Relaxed crystal structures

MnFe2Pt (P4/mmm), relaxed in r2SCAN:
{"group": "P4/mmm", "cell": {"a": 3.713, "c": 3.995}, "sites": [["Pt", "1a", 0, 0, 0], ["Mn", "1c", 0.5, 0.5, 0], ["Fe", "2e", 0, 0.5, 0.5]]}

Fe2MnAl (P4/mmm), relaxed in r2SCAN:
{"group": "P4/mmm", "cell": {"a": 3.583, "c": 3.929}, "sites": [["Al", "1a", 0, 0, 0], ["Mn", "1c", 0.5, 0.5, 0], ["Fe", "2e", 0, 0.5, 0.5]]}

Fe2MnAl (Amm2), relaxed in r2SCAN:
{"group": "Amm2", "cell": {"a": 3.873, "b": 6.712, "c": 7.762}, "sites": [["Al", "4d", 0, 0.2503, 0], ["Mn", "2b", 0.5, 0, 0.001], ["Mn", "2a", 0, 0, 0.2533], ["Fe", "2b", 0.5, 0, 0.4982], ["Fe", "2a", 0, 0, 0.7471], ["Fe", "4e", 0.5, 0.255, 0.2497]]}

MnFe2Ir (P4/mmm), relaxed in r2SCAN:
{"group": "P4/mmm", "cell": {"a": 3.653, "c": 3.851}, "sites": [["Ir", "1a", 0, 0, 0], ["Mn", "1c", 0.5, 0.5, 0], ["Fe", "2e", 0, 0.5, 0.5]]}

MnFe2Ir (Amm2), relaxed in r2SCAN:
{"group": "Amm2", "cell": {"a": 4.278, "b": 5.796, "c": 8.556}, "sites": [["Ir", "4d", 0, 0.2536, 0], ["Mn", "2b", 0.5, 0, 0.0067], ["Mn", "2a", 0, 0, 0.2482], ["Fe", "2b", 0.5, 0, 0.4945], ["Fe", "2a", 0, 0, 0.7528], ["Fe", "4e", 0.5, 0.2788, 0.2483]]}

MnFe2Zn (P4/mmm), relaxed in r2SCAN:
{"group": "P4/mmm", "cell": {"a": 3.635, "c": 3.882}, "sites": [["Zn", "1a", 0, 0, 0], ["Mn", "1c", 0.5, 0.5, 0], ["Fe", "2e", 0, 0.5, 0.5]]}

Ta2MnFe3 (R-3m), relaxed in r2SCAN:
{"group": "R-3m", "cell": {"a": 4.825, "c": 11.995}, "sites": [["Mn", "3a", 0, 0, 0], ["Ta", "6c", 0, 0, 0.3754], ["Fe", "9d", 0.5, 0, 0.5]]}
